Relaxed structures from a DFT study of Mn on Hf's site at the coherent twin boundary through the cations on (111) in HfN (Fm-3m)

They can include metastable forms and reference structures, such as a clean host or a free molecule. Learned potentials proposed many of the starting structures, and made any amorphous part.

A guest at one site (Hf125MnN126, net moment 3.9 μB), relaxed in r2SCAN:
252
Lattice="9.6 0 0 -4.8 8.3139 0 0 0 36.7369" pbc="T T T"
Hf 1.6 0.921 1.245
Hf 4.798 0.925 1.249
Hf 8.002 0.925 1.249
Hf -0.003 3.689 1.249
Hf 3.203 3.689 1.249
Hf 6.4 3.693 1.248
Hf -1.604 6.463 1.249
Hf 1.6 6.463 1.241
Hf 4.804 6.463 1.249
N 6.4 1.842 2.544
N -1.597 4.617 2.545
N 1.6 4.614 2.542
N 4.797 4.617 2.545
N -0.002 7.389 2.541
N 3.202 7.389 2.541
N 0.002 1.844 2.552
N 3.198 1.844 2.552
N -3.2 7.391 2.553
Hf 0.002 5.542 3.85
Hf 3.198 5.542 3.85
Hf 1.6 2.768 3.856
Hf 4.806 2.772 3.852
Hf 7.994 2.772 3.852
Hf 6.4 5.533 3.851
Hf -1.599 8.311 3.856
Hf 1.6 8.308 3.85
Hf 4.799 8.311 3.856
N 1.6 6.463 5.149
N 1.6 0.921 5.185
N 4.79 0.929 5.183
N 8.01 0.929 5.183
N -0.001 3.68 5.182
N 3.201 3.68 5.182
N 6.4 3.693 5.186
N -1.611 6.468 5.183
N 4.811 6.468 5.183
Hf 0.016 1.835 6.506
Hf 3.184 1.835 6.506
Hf 6.4 1.843 6.469
Hf -1.599 4.617 6.47
Hf 1.6 4.64 6.451
Hf 4.799 4.617 6.47
Hf -3.2 7.406 6.505
Hf 0.021 7.376 6.451
Hf 3.179 7.376 6.451
N -1.591 2.764 7.739
N 1.6 2.812 7.713
N 4.791 2.764 7.739
N -3.2 5.55 7.739
N -0.001 5.54 7.734
N 3.201 5.54 7.734
N -1.563 8.29 7.713
N 1.6 8.312 7.734
N 4.763 8.29 7.713
Mn 1.6 0.921 9.121
Hf 4.793 0.901 9.121
Hf 8.007 0.901 9.121
Hf 0.021 3.696 9.121
Hf 3.179 3.696 9.121
Hf 6.4 3.692 9.121
Hf -1.587 6.48 9.121
Hf 1.6 6.464 9.121
Hf 4.787 6.48 9.121
N -1.591 2.764 10.502
N 1.6 2.812 10.529
N 4.791 2.764 10.502
N -3.2 5.55 10.502
N -0.001 5.54 10.507
N 3.201 5.54 10.507
N -1.563 8.29 10.528
N 1.6 8.312 10.507
N 4.763 8.29 10.528
Hf 0.016 1.835 11.735
Hf 3.184 1.835 11.735
Hf -3.2 7.406 11.736
Hf 6.4 1.843 11.772
Hf -1.599 4.617 11.771
Hf 1.6 4.64 11.79
Hf 4.799 4.617 11.771
Hf 0.021 7.376 11.79
Hf 3.179 7.376 11.79
N 1.6 0.921 13.056
N 4.79 0.929 13.059
N 8.01 0.929 13.059
N -0.001 3.68 13.059
N 3.201 3.68 13.059
N 6.4 3.693 13.056
N -1.611 6.468 13.059
N 1.6 6.463 13.092
N 4.811 6.468 13.059
Hf 1.6 2.768 14.385
Hf 4.806 2.772 14.39
Hf 7.994 2.772 14.39
Hf 0.002 5.542 14.392
Hf 3.198 5.542 14.392
Hf 6.4 5.533 14.39
Hf -1.599 8.311 14.385
Hf 1.6 8.308 14.391
Hf 4.799 8.311 14.385
N 0.002 1.844 15.689
N 3.198 1.844 15.689
N 6.4 1.842 15.697
N -1.597 4.617 15.697
N 1.6 4.614 15.7
N 4.797 4.617 15.697
N -3.2 7.391 15.689
N -0.002 7.389 15.701
N 3.202 7.389 15.701
Hf 1.6 0.921 16.997
Hf 4.798 0.925 16.992
Hf 8.002 0.925 16.992
Hf -0.003 3.689 16.992
Hf 3.203 3.689 16.992
Hf 6.4 3.693 16.993
Hf -1.604 6.463 16.992
Hf 1.6 6.463 17
Hf 4.804 6.463 16.992
N 1.6 2.771 18.301
N 4.801 2.769 18.306
N 7.999 2.769 18.306
N -0.001 5.54 18.301
N 3.201 5.54 18.301
N 6.4 5.539 18.306
N -1.597 8.31 18.302
N 1.6 8.312 18.301
N 4.797 8.31 18.302
Hf 0.002 1.844 19.611
Hf 3.198 1.844 19.611
Hf 6.4 1.842 19.612
Hf -1.597 4.617 19.612
Hf 1.6 4.616 19.614
Hf 4.797 4.617 19.612
Hf -3.2 7.389 19.611
Hf 0 7.388 19.615
Hf 3.2 7.388 19.615
N 1.6 0.921 20.912
N 4.798 0.923 20.909
N 8.002 0.923 20.909
N -0.001 3.691 20.91
N 3.201 3.691 20.91
N 6.4 3.693 20.906
N -1.602 6.464 20.909
N 1.6 6.463 20.909
N 4.802 6.464 20.909
Hf 1.6 2.771 22.214
Hf 4.802 2.769 22.216
Hf 7.998 2.769 22.216
Hf 0 5.54 22.214
Hf 3.2 5.54 22.214
Hf 6.4 5.539 22.216
Hf -1.598 8.31 22.214
Hf 1.6 8.311 22.214
Hf 4.798 8.31 22.214
N 0.002 1.844 23.545
N 3.198 1.844 23.545
N 6.4 1.844 23.546
N -1.599 4.617 23.545
N 1.6 4.615 23.548
N 4.799 4.617 23.545
N -3.2 7.39 23.546
N 0 7.388 23.548
N 3.2 7.388 23.548
Hf 1.6 0.921 24.84
Hf 4.801 0.922 24.838
Hf 7.999 0.922 24.838
Hf -0.001 3.693 24.839
Hf 3.201 3.693 24.839
Hf 6.4 3.692 24.836
Hf -1.601 6.462 24.838
Hf 1.6 6.464 24.837
Hf 4.801 6.462 24.838
N 1.6 2.769 26.098
N 4.801 2.769 26.099
N 7.999 2.769 26.099
N 0 5.54 26.098
N 3.2 5.54 26.098
N 6.4 5.539 26.099
N -1.6 8.311 26.098
N 1.6 8.311 26.098
N 4.8 8.311 26.098
Hf 0 1.845 27.489
Hf 3.2 1.845 27.489
Hf 6.4 1.844 27.489
Hf -1.6 4.616 27.489
Hf 1.6 4.617 27.489
Hf 4.8 4.616 27.489
Hf -3.2 7.387 27.489
Hf 0 7.387 27.489
Hf 3.2 7.387 27.489
N 1.6 2.769 28.881
N 4.801 2.769 28.88
N 7.999 2.769 28.88
N 0 5.54 28.88
N 3.2 5.54 28.88
N 6.4 5.539 28.879
N -1.6 8.311 28.881
N 1.6 8.311 28.88
N 4.8 8.311 28.881
Hf 1.6 0.921 30.138
Hf 4.801 0.922 30.14
Hf 7.999 0.922 30.14
Hf -0.001 3.693 30.14
Hf 3.201 3.693 30.14
Hf 6.4 3.692 30.143
Hf -1.601 6.462 30.14
Hf 1.6 6.464 30.141
Hf 4.801 6.462 30.14
N 0.002 1.844 31.433
N 3.198 1.844 31.433
N 6.4 1.844 31.432
N -1.599 4.617 31.433
N 1.6 4.615 31.431
N 4.799 4.617 31.433
N -3.2 7.39 31.433
N 0 7.388 31.431
N 3.2 7.388 31.431
Hf 1.6 2.771 32.765
Hf 4.802 2.769 32.763
Hf 7.998 2.769 32.763
Hf 0 5.54 32.764
Hf 3.2 5.54 32.764
Hf 6.4 5.539 32.762
Hf -1.598 8.31 32.765
Hf 1.6 8.311 32.764
Hf 4.798 8.31 32.765
N 1.6 0.921 34.066
N 4.798 0.923 34.069
N 8.002 0.923 34.069
N -0.001 3.691 34.069
N 3.201 3.691 34.069
N 6.4 3.693 34.073
N -1.602 6.464 34.069
N 1.6 6.463 34.069
N 4.802 6.464 34.069
Hf 0.002 1.844 35.367
Hf 3.198 1.844 35.367
Hf 6.4 1.842 35.366
Hf -1.597 4.617 35.366
Hf 1.6 4.616 35.364
Hf 4.797 4.617 35.366
Hf -3.2 7.389 35.368
Hf 0 7.388 35.364
Hf 3.2 7.388 35.364
N 1.6 2.771 36.677
N 4.801 2.769 36.673
N 7.999 2.769 36.673
N -0.001 5.54 36.677
N 3.201 5.54 36.677
N 6.4 5.539 36.672
N -1.597 8.31 36.677
N 1.6 8.312 36.678
N 4.797 8.31 36.677

A guest at one site (Hf125MnN126, net moment 4.6 μB), relaxed in r2SCAN:
252
Lattice="9.6 0 0 -4.8 8.3139 0 0 0 36.7369" pbc="T T T"
Hf -0.011 3.7 1.245
Hf 6.41 3.7 1.245
Hf -1.6 6.452 1.246
Hf 1.602 0.924 1.253
Hf 4.797 0.924 1.253
Hf 8 0.925 1.254
Hf 3.2 3.691 1.253
Hf 1.598 6.464 1.254
Hf 4.801 6.464 1.254
N 3.2 7.389 2.501
N 3.2 1.846 2.554
N 0.013 1.85 2.556
N 6.386 1.85 2.556
N -1.6 4.617 2.565
N 1.602 4.604 2.555
N 4.797 4.604 2.555
N -3.19 7.399 2.555
N -0.011 7.399 2.555
Hf 8 2.762 3.846
Hf 0.006 5.546 3.846
Hf 6.393 5.546 3.846
Hf 3.2 5.584 3.827
Hf 1.636 8.291 3.828
Hf 4.763 8.291 3.828
Hf 3.2 0.013 3.871
Hf 1.613 2.763 3.87
Hf 4.786 2.763 3.87
N 1.571 0.907 5.146
N 4.828 0.907 5.146
N 3.2 3.726 5.146
N 8 0.938 5.186
N -0.002 3.695 5.182
N 6.401 3.695 5.182
N -1.6 6.463 5.182
N 1.587 6.457 5.186
N 4.813 6.457 5.186
Hf 3.2 7.389 6.45
Hf 0.031 1.846 6.483
Mn 3.2 1.846 6.512
Hf 6.368 1.846 6.483
Hf -1.6 4.618 6.49
Hf 1.615 4.591 6.483
Hf 4.784 4.591 6.483
Hf -3.185 7.416 6.482
Hf -0.016 7.416 6.482
N 1.584 2.779 7.736
N 4.815 2.779 7.736
N 8 2.762 7.722
N 0.007 5.546 7.723
N 3.2 5.541 7.729
N 6.392 5.546 7.723
N -1.6 8.295 7.736
N 1.599 8.313 7.729
N 4.8 8.313 7.729
Hf 1.611 0.929 9.105
Hf 4.788 0.929 9.105
Hf 8 0.917 9.114
Hf -0.013 3.701 9.13
Hf 3.2 3.68 9.105
Hf 6.412 3.701 9.13
Hf -1.6 6.451 9.13
Hf 1.604 6.468 9.114
Hf 4.795 6.468 9.114
N 0.002 0 10.51
N 6.397 0 10.51
N 1.595 2.772 10.508
N 4.804 2.772 10.508
N 8 2.768 10.51
N 0.001 5.542 10.51
N 3.2 5.539 10.51
N 6.398 5.542 10.51
N -1.6 8.308 10.508
Hf -0.001 1.845 11.76
Hf 3.2 1.846 11.761
Hf 6.4 1.845 11.76
Hf -1.6 4.617 11.783
Hf 1.601 4.619 11.76
Hf 4.799 4.619 11.76
Hf -3.202 7.389 11.76
Hf 0.001 7.389 11.76
Hf 3.2 7.389 11.77
N 1.6 0.923 13.058
N 4.799 0.923 13.058
N 8 0.924 13.059
N 0.004 3.692 13.058
N 3.2 3.693 13.058
N 6.395 3.692 13.058
N -1.6 6.47 13.058
N 1.598 6.464 13.059
N 4.801 6.464 13.059
Hf 0 -0.001 14.392
Hf 6.399 -0.001 14.392
Hf 1.596 2.772 14.391
Hf 4.803 2.772 14.391
Hf 8 2.768 14.392
Hf 0.001 5.542 14.392
Hf 3.2 5.54 14.392
Hf 6.398 5.542 14.392
Hf -1.6 8.309 14.391
N 0 1.846 15.696
N 3.2 1.846 15.69
N 6.399 1.846 15.696
N -1.6 4.617 15.695
N 1.6 4.618 15.696
N 4.799 4.618 15.696
N -3.201 7.389 15.696
N 0 7.389 15.696
N 3.2 7.389 15.694
Hf 1.601 0.923 16.991
Hf 4.798 0.923 16.991
Hf 8 0.924 16.991
Hf 0.001 3.693 16.992
Hf 3.2 3.692 16.991
Hf 6.398 3.693 16.992
Hf -1.6 6.466 16.992
Hf 1.598 6.465 16.991
Hf 4.801 6.465 16.991
N -1.6 2.771 18.302
N 1.599 2.77 18.303
N 4.8 2.77 18.303
N -3.2 5.541 18.302
N -0.001 5.541 18.302
N 3.2 5.542 18.301
N -1.6 8.312 18.303
N 1.6 8.312 18.301
N 4.799 8.312 18.301
Hf -0.001 1.846 19.612
Hf 3.2 1.846 19.61
Hf 6.4 1.846 19.612
Hf -1.6 4.617 19.612
Hf 1.6 4.618 19.612
Hf 4.799 4.618 19.612
Hf -3.201 7.389 19.612
Hf 0 7.389 19.612
Hf 3.2 7.389 19.613
N 1.6 0.923 20.909
N 4.799 0.923 20.909
N 8 0.923 20.909
N 0 3.694 20.908
N 3.2 3.693 20.909
N 6.399 3.694 20.908
N -1.6 6.466 20.908
N 1.599 6.465 20.909
N 4.8 6.465 20.909
Hf -1.6 2.772 22.215
Hf 1.6 2.77 22.215
Hf 4.799 2.77 22.215
Hf -3.199 5.54 22.215
Hf -0.002 5.54 22.215
Hf 3.2 5.542 22.214
Hf -1.6 8.313 22.215
Hf 1.6 8.312 22.214
Hf 4.799 8.312 22.214
N 0 1.845 23.545
N 3.2 1.846 23.546
N 6.399 1.845 23.545
N -1.6 4.618 23.545
N 1.601 4.618 23.545
N 4.798 4.618 23.545
N -3.202 7.39 23.545
N 0.001 7.39 23.545
N 3.2 7.389 23.546
Hf 1.6 0.923 24.838
Hf 4.799 0.923 24.838
Hf 8 0.923 24.837
Hf -0.002 3.694 24.835
Hf 3.2 3.693 24.838
Hf 6.401 3.694 24.835
Hf -1.6 6.464 24.835
Hf 1.599 6.465 24.837
Hf 4.8 6.465 24.837
N -1.6 2.771 26.1
N 1.599 2.77 26.1
N 4.8 2.77 26.1
N -3.2 5.541 26.1
N -0.001 5.541 26.1
N 3.2 5.541 26.098
N -1.6 8.312 26.1
N 1.6 8.313 26.098
N 4.799 8.313 26.098
Hf 0 1.846 27.49
Hf 3.2 1.846 27.491
Hf 6.399 1.846 27.49
Hf -1.6 4.618 27.491
Hf 1.6 4.618 27.49
Hf 4.799 4.618 27.49
Hf -3.201 7.389 27.49
Hf 0 7.389 27.49
Hf 3.2 7.389 27.49
N 3.2 0 28.883
N 1.601 2.769 28.883
N 4.798 2.769 28.883
N 8 2.768 28.881
N 0.002 5.543 28.881
N 3.2 5.543 28.878
N 6.397 5.543 28.881
N 1.601 8.312 28.879
N 4.798 8.312 28.879
Hf 1.595 0.92 30.138
Hf 4.804 0.92 30.138
Hf 8 0.921 30.143
Hf -0.001 3.694 30.133
Hf 3.2 3.699 30.138
Hf 6.4 3.694 30.133
Hf -1.6 6.465 30.135
Hf 1.601 6.466 30.144
Hf 4.798 6.466 30.144
N 3.2 1.846 31.43
N 0.004 1.851 31.433
N 6.395 1.851 31.433
N -1.6 4.617 31.438
N 1.598 4.61 31.433
N 4.801 4.61 31.433
N -3.194 7.392 31.433
N -0.007 7.392 31.433
N 3.2 7.39 31.431
Hf 1.6 2.77 32.77
Hf 4.799 2.77 32.77
Hf 8 2.76 32.767
Hf 0.008 5.547 32.766
Hf 3.2 5.546 32.763
Hf 6.391 5.547 32.766
Hf -1.6 8.312 32.77
Hf 1.603 8.31 32.763
Hf 4.796 8.31 32.763
N 1.596 0.921 34.066
N 4.803 0.921 34.066
N 8 0.928 34.075
N -0.006 3.697 34.065
N 3.2 3.698 34.067
N 6.405 3.697 34.065
N -1.6 6.458 34.065
N 1.595 6.462 34.076
N 4.804 6.462 34.076
Hf 3.2 7.389 35.348
Hf 3.2 1.846 35.367
Hf 0.005 1.851 35.367
Hf 6.394 1.851 35.367
Hf -1.6 4.617 35.372
Hf 1.598 4.61 35.367
Hf 4.801 4.61 35.367
Hf -3.193 7.392 35.367
Hf -0.008 7.392 35.367
N 1.6 2.77 36.683
N 4.799 2.77 36.683
N 8 2.761 36.67
N 0.008 5.546 36.67
N 3.2 5.545 36.672
N 6.391 5.546 36.67
N -1.6 8.313 36.684
N 1.603 8.311 36.673
N 4.796 8.311 36.673

A guest at one site (Hf125MnN126, net moment 4.3 μB), relaxed in r2SCAN:
252
Lattice="9.6 0 0 -4.8 8.3139 0 0 0 36.7369" pbc="T T T"
Hf -0.002 3.726 1.232
Hf -1.574 6.45 1.232
Hf 1.571 6.45 1.232
Hf 1.589 0.917 1.274
Hf 4.799 0.924 1.256
Hf 8.008 0.918 1.274
Hf 3.199 3.694 1.256
Hf 6.398 3.694 1.256
Hf 4.799 6.477 1.274
N -0.001 1.859 2.539
N -3.191 7.383 2.539
N 3.188 7.383 2.539
N 3.199 1.847 2.552
N 6.398 1.847 2.552
N -1.607 4.615 2.553
N 1.604 4.615 2.553
N 4.798 4.618 2.552
N -0.002 7.395 2.553
Hf -1.589 2.755 3.843
Hf 1.586 2.755 3.843
Hf -0.001 5.542 3.841
Hf -3.209 5.561 3.843
Hf 3.205 5.561 3.843
Hf -1.621 8.31 3.843
Hf 1.618 8.31 3.843
Mn 9.599 -0.001 3.863
Hf 4.799 2.771 3.858
N 1.621 0.936 5.188
N 4.798 0.926 5.179
N 7.976 0.936 5.188
N -0.002 3.693 5.175
N 3.201 3.693 5.179
N 6.396 3.693 5.179
N 4.799 6.439 5.188
N -1.603 6.466 5.175
N 1.599 6.466 5.175
Hf -0.001 1.836 6.454
Hf 3.212 1.854 6.502
Hf 6.385 1.854 6.502
Hf -1.602 4.618 6.467
Hf 1.599 4.618 6.467
Hf 4.798 4.603 6.502
Hf -3.211 7.395 6.454
Hf -0.001 7.39 6.467
Hf 3.208 7.395 6.454
N 9.598 -0.001 7.725
N -1.596 2.768 7.721
N 1.593 2.768 7.721
N -3.201 5.548 7.721
N -0.001 5.542 7.724
N 3.198 5.548 7.721
N -1.607 8.309 7.721
N 1.604 8.309 7.721
N 4.798 2.771 7.75
Hf 1.596 0.922 9.115
Hf 4.798 0.92 9.12
Hf 8.001 0.922 9.115
Hf -0.002 3.694 9.115
Hf 3.196 3.696 9.12
Hf 6.401 3.696 9.12
Hf -1.602 6.466 9.115
Hf 1.599 6.466 9.115
Hf 4.798 6.468 9.115
N 3.198 0.001 10.506
N 6.399 0.001 10.506
N 9.599 -0.001 10.508
N 1.6 2.769 10.506
N 4.798 2.771 10.513
N 7.997 2.769 10.506
N -0.002 5.542 10.506
N 3.2 5.542 10.506
N 6.397 5.542 10.506
Hf -0.002 1.848 11.77
Hf 3.199 1.847 11.777
Hf 6.398 1.847 11.777
Hf -1.601 4.619 11.774
Hf 1.598 4.619 11.774
Hf 4.799 4.618 11.777
Hf -3.2 7.389 11.77
Hf -0.002 7.388 11.774
Hf 3.197 7.389 11.77
N 1.597 0.922 13.063
N 4.799 0.922 13.062
N 8 0.922 13.063
N -0.001 3.693 13.062
N 3.198 3.695 13.062
N 6.399 3.695 13.062
N -1.603 6.467 13.062
N 1.6 6.466 13.062
N 4.798 6.468 13.063
Hf 3.2 0 14.393
Hf 6.397 0 14.393
Hf 9.599 -0.001 14.394
Hf 1.599 2.772 14.393
Hf 4.798 2.771 14.393
Hf 7.998 2.772 14.393
Hf -0.002 5.542 14.392
Hf 3.198 5.54 14.393
Hf 6.399 5.54 14.393
N -0.002 1.848 15.699
N 3.198 1.846 15.701
N 6.399 1.846 15.7
N -1.601 4.619 15.701
N 1.598 4.619 15.701
N 4.799 4.619 15.7
N -3.201 7.389 15.699
N -0.002 7.388 15.701
N 3.198 7.389 15.699
Hf 1.598 0.923 16.997
Hf 4.798 0.923 16.996
Hf 7.999 0.923 16.997
Hf -0.002 3.693 16.997
Hf 3.199 3.694 16.996
Hf 6.398 3.694 16.996
Hf -1.603 6.466 16.997
Hf 1.6 6.466 16.997
Hf 4.798 6.466 16.997
N 3.199 0 18.307
N 6.398 0 18.307
N 9.599 -0.001 18.307
N 1.599 2.771 18.307
N 4.798 2.771 18.308
N 7.998 2.771 18.307
N -0.002 5.542 18.305
N 3.198 5.541 18.307
N 6.398 5.541 18.307
Hf -0.002 1.847 19.616
Hf 3.198 1.846 19.617
Hf 6.399 1.846 19.617
Hf -1.6 4.619 19.617
Hf 1.597 4.619 19.617
Hf 4.799 4.619 19.617
Hf -3.201 7.389 19.616
Hf -0.002 7.388 19.617
Hf 3.198 7.389 19.616
N 1.598 0.923 20.913
N 4.798 0.923 20.912
N 7.999 0.923 20.913
N -0.002 3.693 20.914
N 3.199 3.694 20.912
N 6.398 3.694 20.912
N -1.602 6.466 20.914
N 1.599 6.466 20.914
N 4.798 6.466 20.913
Hf 3.199 0 22.22
Hf 6.398 0 22.22
Hf 9.599 -0.001 22.221
Hf 1.6 2.771 22.22
Hf 4.798 2.771 22.222
Hf 7.997 2.771 22.22
Hf -0.002 5.542 22.219
Hf 3.199 5.54 22.22
Hf 6.398 5.541 22.22
N -0.002 1.847 23.55
N 3.197 1.846 23.551
N 6.4 1.846 23.551
N -1.601 4.619 23.551
N 1.597 4.619 23.551
N 4.798 4.62 23.551
N -3.202 7.389 23.55
N -0.002 7.388 23.551
N 3.198 7.389 23.55
Hf 1.599 0.923 24.842
Hf 4.798 0.924 24.84
Hf 7.998 0.923 24.842
Hf -0.002 3.694 24.841
Hf 3.199 3.694 24.84
Hf 6.398 3.694 24.84
Hf -1.602 6.466 24.841
Hf 1.599 6.466 24.841
Hf 4.798 6.465 24.842
N 9.599 -0.001 26.103
N 1.598 2.771 26.104
N 4.798 2.771 26.106
N 7.999 2.771 26.104
N -0.002 5.542 26.105
N 3.198 5.542 26.104
N 6.399 5.542 26.104
N -1.601 8.313 26.104
N 1.598 8.313 26.104
Hf -0.002 1.847 27.495
Hf 3.198 1.847 27.495
Hf 6.399 1.847 27.495
Hf -1.602 4.618 27.496
Hf 1.599 4.618 27.496
Hf 4.798 4.618 27.495
Hf -3.202 7.389 27.495
Hf -0.002 7.39 27.496
Hf 3.198 7.389 27.495
N 3.197 0 28.886
N 6.4 0 28.886
N 9.598 -0.001 28.885
N 1.598 2.769 28.886
N 4.798 2.771 28.889
N 7.999 2.769 28.886
N -0.001 5.542 28.888
N 3.2 5.543 28.886
N 6.397 5.543 28.886
Hf 1.598 0.923 30.145
Hf 4.799 0.92 30.142
Hf 7.999 0.923 30.145
Hf -0.002 3.695 30.142
Hf 3.196 3.696 30.142
Hf 6.401 3.696 30.142
Hf -1.601 6.465 30.142
Hf 1.598 6.465 30.142
Hf 4.798 6.466 30.145
N -0.001 1.849 31.438
N 3.201 1.848 31.436
N 6.396 1.848 31.436
N -1.606 4.616 31.439
N 1.603 4.616 31.439
N 4.798 4.615 31.436
N -3.199 7.388 31.438
N -0.002 7.394 31.439
N 3.196 7.388 31.437
Hf 3.196 0 32.772
Hf 6.402 0 32.772
Hf 9.598 -0.001 32.773
Hf 1.597 2.768 32.772
Hf 4.799 2.771 32.773
Hf 8 2.768 32.772
Hf -0.001 5.542 32.763
Hf 3.2 5.544 32.772
Hf 6.397 5.544 32.772
N 1.6 0.924 34.077
N 4.799 0.922 34.07
N 7.997 0.924 34.077
N -0.002 3.694 34.073
N 3.197 3.695 34.07
N 6.4 3.695 34.07
N -1.602 6.466 34.073
N 1.599 6.466 34.073
N 4.799 6.464 34.077
Hf -0.001 1.845 35.37
Hf 3.201 1.848 35.372
Hf 6.396 1.848 35.372
Hf -1.603 4.617 35.369
Hf 1.6 4.617 35.369
Hf 4.798 4.616 35.372
Hf -3.203 7.39 35.37
Hf -0.002 7.391 35.369
Hf 3.2 7.39 35.37
N -0.001 5.542 36.643
N 3.191 0 36.686
N 6.406 0 36.686
N 9.598 -0.001 36.686
N 1.595 2.764 36.686
N 4.799 2.771 36.682
N 8.002 2.764 36.686
N 3.203 5.548 36.686
N 6.394 5.548 36.686
